Relaxed structures from a DFT study of HfCl4 adsorbed on GaN(10-10), with one OH on each top Ga and one H on each top N

They can include metastable forms and reference structures, such as a clean host or a free molecule. Learned potentials proposed many of the starting structures, and made any amorphous part.

A slab (Cl4Ga48H24HfN48O12), relaxed in r2SCAN+rVV10 with the first 66 atoms held:
137
Lattice="10.8451 0 0 -4.9375 9.0948 0 0 0 35" pbc="T T F"
H 3.904 1.335 5
H 6.695 2.85 5.001
H -1.358 4.366 5.001
H 1.434 5.881 5.001
H 4.227 7.397 5
H -3.826 8.913 5
O 1.875 0.175 5.474
O 4.667 1.692 5.474
O 7.458 3.207 5.474
O -0.595 4.723 5.474
O 2.197 6.238 5.474
O 4.99 7.754 5.474
H 8.355 1.286 6.27
H 0.302 2.801 6.27
H 3.094 4.317 6.27
H 5.886 5.833 6.27
H -2.167 7.349 6.27
H 0.626 8.865 6.27
Ga 1.416 0.73 7.147
Ga 4.208 2.245 7.147
Ga 7 3.761 7.147
Ga -1.053 5.277 7.147
Ga 1.739 6.793 7.147
Ga 4.531 8.308 7.147
N 8.535 0.926 7.213
N 0.482 2.442 7.213
N 3.275 3.957 7.213
N 6.067 5.473 7.213
N -1.986 6.989 7.213
N 0.806 8.505 7.213
Ga 6.812 0.773 8.089
N 3.098 0.956 8.089
Ga -1.241 2.288 8.089
N 5.89 2.471 8.09
Ga 1.551 3.804 8.089
N -2.163 3.987 8.09
Ga 4.343 5.32 8.089
N 0.629 5.503 8.089
Ga -3.71 6.836 8.089
N 3.421 7.019 8.089
Ga -0.918 8.352 8.089
N -4.632 8.535 8.089
Ga 0.002 0.001 9.917
N 7.124 0.199 9.915
Ga 2.794 1.516 9.917
N -0.929 1.715 9.915
Ga 5.586 3.032 9.918
N 1.863 3.231 9.915
Ga -2.467 4.548 9.918
N 4.656 4.747 9.915
Ga 0.325 6.064 9.917
N -3.397 6.262 9.915
Ga 3.117 7.58 9.917
N -0.605 7.778 9.915
Ga 5.424 0.001 10.837
N 1.702 0.199 10.839
Ga 8.216 1.518 10.838
N 4.494 1.715 10.839
Ga 0.163 3.033 10.837
N 7.285 3.231 10.84
Ga 2.955 4.549 10.837
N -0.767 4.746 10.839
Ga 5.747 6.064 10.838
N 2.025 6.262 10.839
Ga -2.306 7.58 10.837
N 4.817 7.778 10.839
Ga 1.398 0.76 12.67
N 8.519 0.954 12.665
Ga 4.189 2.277 12.675
N 0.467 2.471 12.663
Ga 6.98 3.793 12.675
N 3.261 3.99 12.675
Ga -1.072 5.306 12.67
N 6.049 5.504 12.676
Ga 1.722 6.819 12.671
N -2 7.019 12.662
Ga 4.515 8.336 12.671
N 0.794 8.535 12.665
Ga 6.819 0.762 13.577
N 3.097 0.957 13.595
Ga -1.234 2.278 13.575
N 5.888 2.475 13.605
Ga 1.555 3.788 13.588
N -2.163 3.99 13.596
Ga 4.352 5.304 13.608
N 0.628 5.502 13.59
Ga -3.697 6.825 13.588
N 3.422 7.018 13.59
Ga -0.911 8.34 13.575
N -4.629 8.536 13.59
Ga -0.005 0.016 15.416
N 7.128 0.193 15.411
Ga 2.778 1.531 15.425
N 9.909 1.71 15.396
Ga 5.575 3.052 15.439
N 1.848 3.218 15.412
Ga -2.47 4.57 15.426
Ga 0.316 6.078 15.415
N -3.378 6.269 15.411
Ga 3.115 7.583 15.416
N -0.598 7.781 15.396
N 4.655 4.747 15.455
N 1.714 0.163 16.298
Ga 8.221 1.508 16.299
N 4.501 1.684 16.294
N 7.308 3.209 16.294
N -0.744 4.717 16.298
N 2.036 6.232 16.271
N 4.836 7.752 16.272
Ga 0.492 9.086 16.298
Ga 0.168 2.997 16.36
Ga 2.945 4.515 16.371
Ga 5.781 6.056 16.37
Ga -2.278 7.556 16.359
H 1.511 0.503 17.243
H -0.919 5.073 17.244
H 1.913 6.546 17.239
H 4.639 8.024 17.241
H 4.353 1.996 17.262
H 7.127 3.503 17.262
O 8.511 0.849 18.015
O 0.165 2.179 17.993
O 2.956 3.737 18.006
O 6.43 5.621 18.003
O -1.592 7.117 17.993
O 0.887 8.482 18.014
H 9.336 1.252 18.364
H 0.097 8.012 18.363
H 0.758 2.589 18.634
H -2.258 6.842 18.635
H 3.252 4.293 18.735
H 5.804 5.678 18.733
Cl 3.411 7.035 19.201
Cl 6.019 2.236 19.284
Hf 7.167 0.115 19.626
Cl 8.798 0.908 21.117
Cl 0.672 8.275 21.114

A slab (Cl4Ga48H24HfN48O12), relaxed in r2SCAN+rVV10 with the first 66 atoms held:
137
Lattice="10.8451 0 0 -4.9375 9.0948 0 0 0 35" pbc="T T F"
H 3.904 1.335 5
H 6.695 2.85 5.001
H -1.358 4.366 5.001
H 1.434 5.881 5.001
H 4.227 7.397 5
H -3.826 8.913 5
O 1.875 0.175 5.474
O 4.667 1.692 5.474
O 7.458 3.207 5.474
O -0.595 4.723 5.474
O 2.197 6.238 5.474
O 4.99 7.754 5.474
H 8.355 1.286 6.27
H 0.302 2.801 6.27
H 3.094 4.317 6.27
H 5.886 5.833 6.27
H -2.167 7.349 6.27
H 0.626 8.865 6.27
Ga 1.416 0.73 7.147
Ga 4.208 2.245 7.147
Ga 7 3.761 7.147
Ga -1.053 5.277 7.147
Ga 1.739 6.793 7.147
Ga 4.531 8.308 7.147
N 8.535 0.926 7.213
N 0.482 2.442 7.213
N 3.275 3.957 7.213
N 6.067 5.473 7.213
N -1.986 6.989 7.213
N 0.806 8.505 7.213
Ga 6.812 0.773 8.089
N 3.098 0.956 8.089
Ga -1.241 2.288 8.089
N 5.89 2.471 8.09
Ga 1.551 3.804 8.089
N -2.163 3.987 8.09
Ga 4.343 5.32 8.089
N 0.629 5.503 8.089
Ga -3.71 6.836 8.089
N 3.421 7.019 8.089
Ga -0.918 8.352 8.089
N -4.632 8.535 8.089
Ga 0.002 0.001 9.917
N 7.124 0.199 9.915
Ga 2.794 1.516 9.917
N -0.929 1.715 9.915
Ga 5.586 3.032 9.918
N 1.863 3.231 9.915
Ga -2.467 4.548 9.918
N 4.656 4.747 9.915
Ga 0.325 6.064 9.917
N -3.397 6.262 9.915
Ga 3.117 7.58 9.917
N -0.605 7.778 9.915
Ga 5.424 0.001 10.837
N 1.702 0.199 10.839
Ga 8.216 1.518 10.838
N 4.494 1.715 10.839
Ga 0.163 3.033 10.837
N 7.285 3.231 10.84
Ga 2.955 4.549 10.837
N -0.767 4.746 10.839
Ga 5.747 6.064 10.838
N 2.025 6.262 10.839
Ga -2.306 7.58 10.837
N 4.817 7.778 10.839
Ga 1.397 0.759 12.672
N 8.52 0.955 12.668
Ga 4.188 2.275 12.671
N 0.465 2.47 12.663
Ga 6.982 3.789 12.676
N 3.26 3.987 12.663
Ga -1.07 5.305 12.672
N 6.052 5.503 12.678
Ga 1.721 6.822 12.671
N -2.001 7.018 12.668
Ga 4.513 8.336 12.672
N 0.793 8.535 12.665
Ga 6.819 0.762 13.586
N 3.098 0.954 13.594
Ga -1.234 2.277 13.59
N 5.887 2.473 13.595
Ga 1.556 3.791 13.581
N -2.162 3.993 13.598
Ga 4.344 5.3 13.59
N 0.628 5.506 13.595
Ga -3.696 6.82 13.588
N 3.421 7.017 13.594
Ga -0.906 8.34 13.577
N -4.629 8.53 13.594
Ga 10.829 0.025 15.415
N 7.118 0.191 15.411
Ga 2.779 1.548 15.419
N 9.913 1.713 15.409
Ga 5.58 3.043 15.428
N 1.864 3.237 15.391
Ga -2.456 4.543 15.438
N 4.648 4.738 15.425
Ga 0.324 6.068 15.426
N -3.375 6.258 15.441
Ga 3.108 7.597 15.418
N -0.601 7.773 15.409
N 1.71 0.174 16.289
N 4.501 1.688 16.292
N 7.312 3.18 16.269
N -0.733 4.708 16.306
Ga 5.745 6.053 16.316
N 2.045 6.243 16.297
Ga -2.296 7.595 16.296
N 4.833 7.753 16.285
Ga 0.501 9.09 16.331
Ga 8.236 1.472 16.372
Ga 0.191 2.982 16.37
Ga 2.952 4.516 16.372
H 1.49 0.559 17.221
H 7.155 3.449 17.243
H 4.633 8.109 17.229
H 4.344 2.016 17.254
H -0.921 4.967 17.281
H 1.859 6.568 17.25
O 8.441 0.642 17.963
O 0.528 2.2 17.963
O 2.954 3.773 18.019
O 6.067 5.481 17.994
O 0.557 8.33 18.014
O -1.674 7.203 18.062
H -0.77 7.68 18.252
H 1.232 2.69 18.416
H 8.802 1.215 18.652
H 3.418 4.21 18.746
H 1.017 8.865 18.675
H -2.232 7.11 18.883
Cl 5.813 2.484 19.342
Cl -2.09 4.005 19.337
Hf 6.466 4.838 19.692
Cl -3.362 6.888 20.563
Cl 4.442 5.194 20.898

A slab (Cl4Ga48H24HfN48O12), relaxed in r2SCAN+rVV10 with the first 66 atoms held:
137
Lattice="10.8451 0 0 -4.9375 9.0948 0 0 0 35" pbc="T T F"
H 3.904 1.335 5
H 6.695 2.85 5.001
H -1.358 4.366 5.001
H 1.434 5.881 5.001
H 4.227 7.397 5
H -3.826 8.913 5
O 1.875 0.175 5.474
O 4.667 1.692 5.474
O 7.458 3.207 5.474
O -0.595 4.723 5.474
O 2.197 6.238 5.474
O 4.99 7.754 5.474
H 8.355 1.286 6.27
H 0.302 2.801 6.27
H 3.094 4.317 6.27
H 5.886 5.833 6.27
H -2.167 7.349 6.27
H 0.626 8.865 6.27
Ga 1.416 0.73 7.147
Ga 4.208 2.245 7.147
Ga 7 3.761 7.147
Ga -1.053 5.277 7.147
Ga 1.739 6.793 7.147
Ga 4.531 8.308 7.147
N 8.535 0.926 7.213
N 0.482 2.442 7.213
N 3.275 3.957 7.213
N 6.067 5.473 7.213
N -1.986 6.989 7.213
N 0.806 8.505 7.213
Ga 6.812 0.773 8.089
N 3.098 0.956 8.089
Ga -1.241 2.288 8.089
N 5.89 2.471 8.09
Ga 1.551 3.804 8.089
N -2.163 3.987 8.09
Ga 4.343 5.32 8.089
N 0.629 5.503 8.089
Ga -3.71 6.836 8.089
N 3.421 7.019 8.089
Ga -0.918 8.352 8.089
N -4.632 8.535 8.089
Ga 0.002 0.001 9.917
N 7.124 0.199 9.915
Ga 2.794 1.516 9.917
N -0.929 1.715 9.915
Ga 5.586 3.032 9.918
N 1.863 3.231 9.915
Ga -2.467 4.548 9.918
N 4.656 4.747 9.915
Ga 0.325 6.064 9.917
N -3.397 6.262 9.915
Ga 3.117 7.58 9.917
N -0.605 7.778 9.915
Ga 5.424 0.001 10.837
N 1.702 0.199 10.839
Ga 8.216 1.518 10.838
N 4.494 1.715 10.839
Ga 0.163 3.033 10.837
N 7.285 3.231 10.84
Ga 2.955 4.549 10.837
N -0.767 4.746 10.839
Ga 5.747 6.064 10.838
N 2.025 6.262 10.839
Ga -2.306 7.58 10.837
N 4.817 7.778 10.839
Ga 1.399 0.758 12.672
N 8.526 0.958 12.662
Ga 4.19 2.274 12.672
N 0.468 2.471 12.665
Ga 6.983 3.792 12.674
N 3.257 3.985 12.662
Ga -1.071 5.306 12.675
N 6.052 5.503 12.666
Ga 1.721 6.821 12.672
N -2.002 7.019 12.677
Ga 4.513 8.338 12.67
N 0.787 8.532 12.671
Ga 6.824 0.763 13.57
N 3.101 0.95 13.594
Ga -1.231 2.278 13.585
N 5.892 2.474 13.592
Ga 1.558 3.792 13.584
N -2.163 3.991 13.604
Ga 4.347 5.303 13.582
N 0.626 5.509 13.6
Ga 7.137 6.818 13.588
N 3.422 7.018 13.59
Ga -0.908 8.334 13.597
N -4.632 8.534 13.593
Ga 10.832 0.018 15.416
N 7.137 0.198 15.383
Ga 2.792 1.545 15.419
N -0.927 1.715 15.412
Ga 5.576 3.055 15.422
N 1.863 3.229 15.398
Ga -2.466 4.563 15.436
N 4.651 4.743 15.398
Ga 0.335 6.062 15.439
N 7.442 6.257 15.425
Ga 3.113 7.588 15.419
N -0.601 7.766 15.459
Ga 5.449 0.009 16.313
N 1.712 0.185 16.28
Ga 8.233 1.497 16.326
N 4.517 1.689 16.275
N 7.305 3.202 16.303
N -0.74 4.706 16.302
N 2.058 6.228 16.296
Ga -2.321 7.582 16.322
N 4.84 7.747 16.293
Ga 0.194 2.991 16.361
Ga 2.973 4.504 16.364
Ga 5.74 6.023 16.363
H 1.536 0.529 17.231
H 7.087 3.536 17.248
H 4.634 8.093 17.235
H 4.309 1.946 17.25
H -0.872 5 17.275
H 1.869 6.501 17.268
O 8.377 0.681 17.96
O 0.406 2.288 18.017
O 3.128 3.738 17.992
O 5.799 5.227 17.995
O 1.082 8.608 18.002
H 1.98 9.014 18.172
Cl -2.229 6.868 18.413
H 1.042 2.813 18.523
H 3.791 4.183 18.535
H 8.842 1.157 18.657
H 6.307 5.698 18.663
O 3.839 0.603 18.985
H 3.069 0.965 19.433
Cl 0.789 5.987 19.508
Hf -0.011 8.283 19.852
Cl 6.661 0.28 20.975
Cl -1.482 7.899 21.65

A slab (Ga48H24N48O12), relaxed in r2SCAN+rVV10 with the first 66 atoms held:
132
Lattice="10.8451 0 0 -4.9375 9.0948 0 0 0 31" pbc="T T F"
H 3.904 1.335 5
H 6.695 2.85 5.001
H -1.358 4.366 5.001
H 1.434 5.881 5.001
H 4.227 7.397 5
H -3.826 8.913 5
O 1.875 0.175 5.474
O 4.667 1.692 5.474
O 7.458 3.207 5.474
O -0.595 4.723 5.474
O 2.197 6.238 5.474
O 4.99 7.754 5.474
H 8.355 1.286 6.27
H 0.302 2.801 6.27
H 3.094 4.317 6.27
H 5.886 5.833 6.27
H -2.167 7.349 6.27
H 0.626 8.865 6.27
Ga 1.416 0.73 7.147
Ga 4.208 2.245 7.147
Ga 7 3.761 7.147
Ga -1.053 5.277 7.147
Ga 1.739 6.793 7.147
Ga 4.531 8.308 7.147
N 8.535 0.926 7.213
N 0.482 2.442 7.213
N 3.275 3.957 7.213
N 6.067 5.473 7.213
N -1.986 6.989 7.213
N 0.806 8.505 7.213
Ga 6.812 0.773 8.089
N 3.098 0.956 8.089
Ga -1.241 2.288 8.089
N 5.89 2.471 8.09
Ga 1.551 3.804 8.089
N -2.163 3.987 8.09
Ga 4.343 5.32 8.089
N 0.629 5.503 8.089
Ga -3.71 6.836 8.089
N 3.421 7.019 8.089
Ga -0.918 8.352 8.089
N -4.632 8.535 8.089
Ga 0.002 0.001 9.917
N 7.124 0.199 9.915
Ga 2.794 1.516 9.917
N -0.929 1.715 9.915
Ga 5.586 3.032 9.918
N 1.863 3.231 9.915
Ga -2.467 4.548 9.918
N 4.656 4.747 9.915
Ga 0.325 6.064 9.917
N -3.397 6.262 9.915
Ga 3.117 7.58 9.917
N -0.605 7.778 9.915
Ga 5.424 0.001 10.837
N 1.702 0.199 10.839
Ga 8.216 1.518 10.838
N 4.494 1.715 10.839
Ga 0.163 3.033 10.837
N 7.285 3.231 10.84
Ga 2.955 4.549 10.837
N -0.767 4.746 10.839
Ga 5.747 6.064 10.838
N 2.025 6.262 10.839
Ga -2.306 7.58 10.837
N 4.817 7.778 10.839
Ga 1.396 0.759 12.671
N 8.525 0.96 12.671
Ga 4.189 2.276 12.669
N 0.462 2.47 12.671
Ga 6.985 3.791 12.674
N 3.261 3.988 12.662
Ga -1.073 5.305 12.673
N 6.057 5.505 12.669
Ga 1.72 6.823 12.67
N -2.005 7.016 12.669
Ga 4.514 8.339 12.671
N 0.789 8.533 12.663
Ga 6.819 0.759 13.579
N 3.099 0.953 13.587
Ga -1.232 2.274 13.608
N 5.89 2.472 13.589
Ga 1.559 3.793 13.578
N -2.162 3.989 13.607
Ga 4.353 5.306 13.58
N 0.627 5.505 13.593
Ga -3.701 6.821 13.597
N 3.423 7.018 13.587
Ga -0.911 8.335 13.582
N -4.632 8.535 13.598
Ga 10.833 0.02 15.422
N 7.116 0.193 15.394
Ga 2.784 1.54 15.407
N -0.93 1.718 15.448
Ga 5.582 3.043 15.415
N 1.871 3.238 15.393
Ga -2.471 4.555 15.437
N 4.665 4.744 15.403
Ga 0.319 6.073 15.421
N -3.391 6.261 15.437
Ga 3.109 7.598 15.41
N -0.613 7.767 15.41
N 1.713 0.183 16.294
N 4.508 1.679 16.284
N 7.302 3.191 16.302
Ga 2.976 4.518 16.339
N -0.746 4.715 16.316
N 2.047 6.231 16.285
N 4.834 7.748 16.293
Ga 0.502 9.063 16.337
Ga 8.224 1.468 16.382
Ga 0.201 2.999 16.382
Ga 5.752 6.036 16.351
Ga -2.296 7.578 16.352
H 1.505 0.584 17.218
H 4.311 2.029 17.228
H 7.091 3.53 17.246
H 1.871 6.585 17.231
H 4.62 8.12 17.227
H -0.919 5.043 17.271
O 8.516 0.754 18.018
O 0.661 2.367 18.015
O 3.229 3.844 18.013
O 5.897 5.299 18.019
O 0.929 8.483 18.013
O -1.894 7.02 18.056
H 7.699 0.372 18.374
H 1.426 2.854 18.359
H 0.167 8.067 18.436
H 3.966 4.291 18.452
H 6.552 5.724 18.581
H -2.332 7.518 18.751
